Relaxed structures from a DFT study of one Al atom on free-standing monolayer 1H-MoSe2 with two Se vacancies, one in each face and as close as they can be

They can include metastable forms and reference structures, such as a clean host or a free molecule. Learned potentials proposed many of the starting structures, and made any amorphous part.

A slab (AlMo27Se52, net moment 1 μB), relaxed in r2SCAN+rVV10:
80
Lattice="14.8664 8.5831 0 -14.8664 8.5831 0 0 0 17" pbc="T T F"
Se 4.934 2.861 6.346
Se -11.666 8.6 6.345
Se 11.633 8.59 6.343
Se -1.608 2.721 6.366
Se 1.592 2.743 6.359
Se -9.953 5.746 6.356
Se -6.625 5.728 6.354
Se -3.302 5.682 6.357
Se -0.015 5.68 6.357
Se 3.273 5.695 6.354
Se 6.591 5.732 6.352
Se 9.91 5.739 6.354
Se -8.291 8.593 6.351
Se -4.961 8.584 6.357
Se -1.662 8.581 6.358
Se 1.629 8.585 6.357
Se 4.926 8.593 6.357
Se 8.257 8.595 6.352
Se 9.905 11.439 6.351
Se -6.614 11.451 6.352
Se -3.292 11.48 6.359
Se -0.018 11.481 6.358
Se 3.253 11.49 6.36
Se 6.58 11.456 6.355
Se -1.599 14.437 6.363
Se 1.547 14.455 6.371
Mo -3.295 3.756 8.005
Mo -0.01 3.75 8.011
Mo 3.272 3.771 8.002
Mo 6.591 3.819 8.006
Mo -11.613 6.72 8.013
Mo -8.288 6.687 8.008
Mo -4.958 6.664 8.009
Mo -1.658 6.654 8.01
Mo 1.627 6.659 8.009
Mo 4.926 6.672 8.007
Mo 8.251 6.687 8.008
Mo 11.568 6.708 8.014
Mo 13.354 9.331 7.993
Mo -13.379 9.385 7.99
Mo -9.957 9.546 8.002
Mo -6.626 9.54 8.007
Mo 6.592 9.545 8.008
Mo 9.926 9.541 8.005
Mo -3.308 9.553 8.01
Mo -0.017 9.553 8.013
Mo 3.272 9.561 8.01
Mo -4.96 12.416 8.009
Mo 4.923 12.423 8.01
Mo 8.244 12.4 8.009
Mo -1.64 12.461 8.012
Mo 1.597 12.47 8.012
Mo -0.06 15.588 8.014
Se -1.61 2.705 9.641
Se 1.598 2.727 9.643
Se 4.934 2.861 9.659
Se -9.95 5.746 9.666
Se -6.625 5.729 9.662
Se -3.302 5.68 9.66
Se -0.014 5.68 9.663
Se 3.274 5.69 9.66
Se 6.59 5.73 9.661
Se 9.905 5.738 9.667
Se -11.67 8.608 9.664
Se -8.295 8.596 9.661
Se -4.963 8.584 9.66
Se -1.664 8.579 9.663
Se 1.631 8.582 9.663
Se 4.928 8.591 9.66
Se 8.259 8.596 9.662
Se 11.634 8.59 9.673
Se 9.904 11.44 9.661
Se -6.617 11.451 9.662
Se -3.296 11.478 9.662
Se -0.018 11.477 9.667
Se 3.255 11.489 9.662
Se 6.581 11.455 9.663
Se -1.609 14.436 9.667
Se 1.549 14.455 9.655
Al -0.167 17.066 10.657

A slab (AlMo27Se52, net moment 1 μB), relaxed in r2SCAN+rVV10:
80
Lattice="14.8664 8.5831 0 -14.8664 8.5831 0 0 0 17" pbc="T T F"
Se -1.609 2.805 6.341
Se -4.941 2.876 6.349
Se 0.001 11.47 6.344
Se 3.291 11.476 6.349
Se 1.596 14.395 6.343
Se 1.577 2.761 6.36
Se 4.927 2.867 6.356
Se -6.62 5.748 6.353
Se -3.303 5.725 6.351
Se -0.003 5.724 6.352
Se 3.291 5.704 6.356
Se 6.616 5.741 6.356
Se -9.942 5.755 6.354
Se 9.951 5.764 6.355
Se -11.735 8.608 6.369
Se -8.313 8.612 6.358
Se -4.968 8.611 6.355
Se -1.657 8.601 6.35
Se 1.655 8.594 6.35
Se 4.964 8.596 6.355
Se 8.307 8.61 6.356
Se 11.721 8.623 6.364
Se -6.609 11.471 6.355
Se -3.284 11.491 6.351
Se 6.606 11.465 6.352
Se -1.569 14.421 6.356
Mo -1.386 0.943 7.992
Mo 1.346 0.857 8.011
Mo -6.604 3.834 8.007
Mo -3.287 3.807 8.003
Mo -0.012 3.804 8.012
Mo 3.268 3.784 8.01
Mo 6.596 3.83 8.011
Mo -11.616 6.705 8.011
Mo -8.286 6.699 8.008
Mo -4.958 6.693 8.006
Mo -1.653 6.685 8.006
Mo 1.646 6.68 8.007
Mo 4.951 6.681 8.008
Mo 8.287 6.7 8.008
Mo 11.626 6.723 8.008
Mo -9.99 9.557 8.01
Mo -6.633 9.56 8.008
Mo -3.303 9.571 8.005
Mo 0 9.556 8.004
Mo 3.303 9.56 8.005
Mo 6.629 9.554 8.007
Mo 9.98 9.567 8.004
Mo -4.941 12.435 8.007
Mo 1.631 12.441 8
Mo 4.943 12.426 8.006
Mo -1.619 12.453 8
Mo 0.055 15.483 7.988
Se 11.733 8.632 9.638
Se -1.552 14.423 9.641
Se -1.607 2.804 9.671
Se 1.574 2.77 9.667
Se -4.942 2.877 9.66
Se 4.931 2.869 9.664
Se -6.618 5.747 9.661
Se -3.303 5.724 9.66
Se -0.004 5.728 9.665
Se 3.291 5.708 9.66
Se 6.617 5.744 9.661
Se -9.941 5.752 9.663
Se 9.952 5.763 9.661
Se -11.734 8.607 9.651
Se -8.311 8.611 9.659
Se -4.965 8.61 9.658
Se -1.656 8.602 9.659
Se 1.653 8.597 9.66
Se 4.963 8.599 9.658
Se 8.309 8.611 9.657
Se -6.606 11.47 9.661
Se -3.28 11.493 9.658
Se 0.001 11.471 9.657
Se 3.286 11.478 9.659
Se 6.605 11.465 9.66
Se 1.586 14.395 9.66
Al -0.001 0.236 10.659

A slab (AlMo27Se52, net moment 1 μB), relaxed in r2SCAN+rVV10:
80
Lattice="14.8664 8.5831 0 -14.8664 8.5831 0 0 0 17" pbc="T T F"
Se -1.612 2.834 6.82
Se 1.607 2.829 6.821
Se -4.939 2.854 6.827
Se 4.936 2.853 6.827
Se -9.956 5.747 6.843
Se -6.625 5.725 6.815
Se -3.306 5.719 6.809
Se -0.001 5.706 6.828
Se 3.303 5.716 6.81
Se 6.623 5.725 6.815
Se 9.956 5.749 6.845
Se -11.683 8.587 6.849
Se -8.3 8.588 6.82
Se -4.974 8.584 6.811
Se -1.658 8.581 6.806
Se 1.655 8.58 6.806
Se 4.971 8.583 6.811
Se 8.298 8.588 6.82
Se -3.308 11.448 6.809
Se -0.001 11.446 6.816
Se 3.308 11.446 6.808
Se 6.609 11.45 6.813
Se -6.611 11.451 6.814
Se -1.637 14.335 6.825
Se 1.64 14.331 6.823
Se 11.68 8.589 6.851
Mo -1.588 1.012 8.531
Mo 1.578 1.004 8.527
Mo -6.607 3.817 8.472
Mo -3.289 3.82 8.477
Mo -0.003 3.795 8.5
Mo 3.284 3.817 8.477
Mo 6.604 3.817 8.472
Mo -8.275 6.684 8.478
Mo -4.964 6.674 8.466
Mo -1.66 6.678 8.468
Mo 1.657 6.678 8.469
Mo 4.962 6.672 8.467
Mo 8.274 6.685 8.478
Mo -9.955 9.531 8.483
Mo -6.629 9.54 8.469
Mo -3.312 9.537 8.464
Mo -0.001 9.53 8.463
Mo 3.31 9.536 8.464
Mo 6.627 9.539 8.469
Mo 9.951 9.531 8.484
Mo -4.951 12.398 8.474
Mo -1.661 12.394 8.472
Mo 1.66 12.392 8.472
Mo 4.949 12.397 8.473
Mo 0.004 15.165 8.528
Mo -3.239 15.276 8.513
Mo 3.239 15.272 8.511
Se -4.948 2.865 10.126
Se 4.945 2.864 10.125
Se -6.615 5.725 10.128
Se -3.311 5.731 10.129
Se -0.001 5.736 10.129
Se 3.308 5.729 10.129
Se 6.613 5.725 10.129
Se -8.284 8.59 10.133
Se -4.969 8.584 10.119
Se -1.658 8.585 10.122
Se 1.656 8.585 10.122
Se 4.967 8.583 10.119
Se 8.281 8.59 10.134
Se -6.612 11.447 10.128
Se -3.309 11.434 10.13
Se -0.001 11.43 10.119
Se 3.308 11.433 10.13
Se 6.61 11.446 10.128
Se -4.939 14.311 10.132
Se 4.939 14.31 10.132
Al -0.01 17.033 10.111
Se -1.649 2.875 10.181
Se 1.643 2.869 10.177
Se -11.638 8.606 10.171
Se 11.632 8.608 10.175
Se -1.637 14.27 10.194
Se 1.639 14.266 10.194

A slab (AlMo27Se52, net moment 1 μB), relaxed in r2SCAN+rVV10:
80
Lattice="14.8664 8.5831 0 -14.8664 8.5831 0 0 0 17" pbc="T T F"
Se 3.306 6.015 6.745
Se 1.674 3.161 6.766
Se -6.578 5.649 6.838
Se -3.276 5.628 6.848
Se 6.565 5.715 6.848
Se -11.612 8.526 6.836
Se -8.173 8.457 6.762
Se -4.956 8.524 6.85
Se 11.622 8.49 6.804
Se -1.688 8.576 6.836
Se 8.277 8.566 6.844
Se 1.609 8.698 6.829
Se 4.971 8.682 6.845
Se -6.687 11.4 6.848
Se -3.374 11.41 6.834
Se 9.965 11.376 6.846
Se -0.074 11.458 6.843
Se 3.264 11.495 6.84
Se 6.62 11.456 6.838
Se -5.012 14.258 6.847
Se -1.736 14.276 6.786
Se 1.494 14.32 6.829
Se -1.537 2.643 6.885
Se 4.81 2.802 6.921
Se -0.008 5.784 6.861
Se 4.904 14.296 6.858
Mo 2.884 1.834 8.501
Mo -3.241 3.699 8.5
Mo 6.543 3.799 8.5
Mo 0.008 3.851 8.5
Mo 3.233 4.304 8.5
Mo -8.228 6.618 8.5
Mo -4.937 6.601 8.5
Mo -1.674 6.675 8.5
Mo 8.222 6.655 8.5
Mo 1.657 6.827 8.5
Mo 4.953 6.781 8.5
Al -13.867 8.762 8.502
Mo 13.26 9.198 8.5
Mo -9.724 9.264 8.5
Mo -6.633 9.469 8.5
Mo -3.333 9.512 8.5
Mo 9.958 9.473 8.5
Mo -0.058 9.569 8.5
Mo 3.278 9.609 8.5
Mo 6.638 9.569 8.5
Mo -5.025 12.345 8.5
Mo 8.297 12.346 8.5
Mo -1.744 12.38 8.5
Mo 1.576 12.411 8.5
Mo 4.944 12.398 8.5
Mo -3.339 15.198 8.5
Mo -0.221 15.201 8.5
Mo 3.166 15.179 8.5
Se -1.537 2.644 10.116
Se 4.81 2.802 10.08
Se -0.008 5.784 10.139
Se -4.956 8.524 10.149
Se 4.904 14.296 10.142
Se 1.673 3.162 10.235
Se -6.577 5.648 10.161
Se -3.276 5.629 10.151
Se 6.565 5.715 10.152
Se -11.611 8.526 10.166
Se -8.172 8.457 10.238
Se 11.622 8.49 10.196
Se -1.688 8.576 10.163
Se 8.277 8.566 10.155
Se 1.609 8.698 10.171
Se 4.971 8.682 10.155
Se -6.687 11.4 10.152
Se -3.374 11.41 10.165
Se 9.965 11.376 10.153
Se -0.074 11.458 10.156
Se 3.264 11.495 10.16
Se 6.62 11.456 10.162
Se -5.012 14.258 10.153
Se -1.736 14.276 10.214
Se 1.494 14.319 10.171
Se 3.306 6.015 10.255

A slab (AlMo27Se52, net moment 1 μB), relaxed in r2SCAN+rVV10:
80
Lattice="14.8664 8.5831 0 -14.8664 8.5831 0 0 0 17" pbc="T T F"
Se 8.004 8.444 6.745
Se 1.719 2.724 6.828
Se -1.577 2.853 6.835
Se 6.53 5.633 6.829
Se -9.842 5.702 6.847
Se -6.529 5.681 6.849
Se 3.28 5.668 6.84
Se -3.237 5.865 6.763
Se -11.496 8.531 6.786
Se -8.194 8.545 6.834
Se 11.291 8.458 6.765
Se 1.636 8.593 6.838
Se 4.863 8.553 6.845
Se -1.603 8.651 6.839
Se -9.886 11.379 6.843
Se -6.583 11.422 6.836
Se 6.635 11.417 6.848
Se -3.236 11.52 6.848
Se 0.032 11.53 6.847
Se 3.31 11.474 6.844
Se 1.703 14.408 6.804
Se 0.034 5.687 6.859
Se -4.904 8.618 6.851
Se 10.035 11.353 6.921
Se -5.005 14.273 6.861
Se -1.521 14.519 6.884
Al -0.654 0.783 8.5
Mo 0.14 3.74 8.5
Mo 3.331 3.749 8.5
Mo -3.16 4.118 8.501
Mo -8.178 6.648 8.5
Mo 4.906 6.624 8.5
Mo 8.126 6.61 8.5
Mo -11.493 6.682 8.5
Mo -4.884 6.693 8.5
Mo -1.617 6.737 8.5
Mo 1.658 6.671 8.5
Mo 11.527 6.671 8.5
Mo 9.522 9.236 8.5
Mo -13.054 9.382 8.5
Mo -9.849 9.472 8.5
Mo -6.571 9.529 8.5
Mo 6.518 9.488 8.5
Mo -3.248 9.596 8.5
Mo 0.026 9.601 8.5
Mo 3.26 9.552 8.5
Mo 11.836 10.169 8.5
Mo -8.257 12.337 8.5
Mo -4.943 12.384 8.5
Mo 4.992 12.382 8.5
Mo 8.305 12.356 8.5
Mo -1.583 12.515 8.5
Mo 1.683 12.476 8.5
Mo 0.271 15.473 8.5
Se 0.034 5.687 10.142
Se 10.035 11.353 10.08
Se -5.005 14.273 10.139
Se -1.521 14.519 10.115
Se 1.719 2.724 10.172
Se -1.577 2.852 10.165
Se 6.53 5.633 10.171
Se -9.842 5.702 10.153
Se -6.53 5.681 10.152
Se 3.28 5.668 10.16
Se -3.237 5.866 10.238
Se -11.496 8.531 10.214
Se -8.194 8.545 10.166
Se 11.291 8.457 10.235
Se -4.904 8.618 10.15
Se 1.636 8.593 10.162
Se 4.863 8.553 10.155
Se -1.603 8.651 10.162
Se -9.886 11.379 10.157
Se -6.583 11.422 10.164
Se 6.635 11.417 10.152
Se -3.236 11.52 10.152
Se 0.032 11.531 10.153
Se 3.31 11.474 10.155
Se 1.703 14.408 10.196
Se 8.004 8.444 10.255

A slab (AlMo27Se52, net moment 1 μB), relaxed in r2SCAN+rVV10:
80
Lattice="14.8664 8.5831 0 -14.8664 8.5831 0 0 0 17" pbc="T T F"
Se -1.624 2.77 6.344
Se -4.957 2.862 6.34
Se -9.93 5.732 6.349
Se -6.616 5.732 6.347
Se -3.302 5.705 6.346
Se -11.687 8.581 6.35
Se 8.279 8.589 6.347
Se 11.665 8.607 6.348
Se 6.595 11.445 6.347
Se 1.598 14.399 6.344
Se 1.569 2.707 6.368
Se 4.928 2.848 6.352
Se -0.008 5.686 6.352
Se 3.279 5.672 6.356
Se 6.606 5.721 6.352
Se 9.942 5.748 6.353
Se -8.294 8.595 6.352
Se -4.956 8.597 6.353
Se -1.654 8.585 6.351
Se 1.643 8.573 6.352
Se 4.946 8.573 6.353
Se -6.605 11.456 6.353
Se -3.275 11.489 6.355
Se -0.002 11.469 6.35
Se 3.28 11.461 6.35
Se -1.559 14.447 6.366
Mo -1.48 0.873 7.983
Mo 3.262 3.747 8.006
Mo -6.614 3.818 8
Mo -3.3 3.784 7.996
Mo -0.023 3.758 8.008
Mo 6.595 3.811 8.008
Mo -8.277 6.683 8.004
Mo -4.954 6.676 8.002
Mo -1.654 6.661 8.004
Mo 1.636 6.652 8.006
Mo 4.939 6.655 8.005
Mo 8.273 6.683 8.004
Mo 11.606 6.723 8.007
Mo -13.434 9.311 8.003
Mo -9.967 9.534 8.006
Mo -6.622 9.544 8.005
Mo -0.003 9.546 8.006
Mo 3.292 9.541 8.004
Mo 6.61 9.533 8.002
Mo 9.944 9.55 7.996
Mo -3.297 9.561 8.005
Mo -4.943 12.423 8.006
Mo 1.629 12.438 8.004
Mo 4.941 12.406 8.004
Mo -1.613 12.463 8.005
Mo 3.273 15.272 8.01
Mo 0.101 15.537 7.997
Se 1.569 2.702 9.643
Se -1.632 2.759 9.65
Se 11.673 8.621 9.644
Se -1.55 14.452 9.639
Se 4.931 2.85 9.661
Se -4.957 2.862 9.653
Se -6.614 5.729 9.657
Se -3.303 5.699 9.655
Se -0.011 5.687 9.66
Se 3.279 5.674 9.656
Se 6.607 5.724 9.659
Se 9.941 5.75 9.659
Se -11.682 8.573 9.67
Se -8.291 8.593 9.658
Se -4.956 8.594 9.655
Se -1.656 8.583 9.658
Se 1.645 8.574 9.659
Se 4.948 8.575 9.655
Se 8.284 8.593 9.655
Se 6.598 11.444 9.656
Se -6.604 11.455 9.659
Se -3.275 11.489 9.656
Se -0.002 11.466 9.66
Se 3.282 11.461 9.658
Se 4.941 14.312 9.663
Se 1.605 14.398 9.671
Al 0.212 17.034 10.661
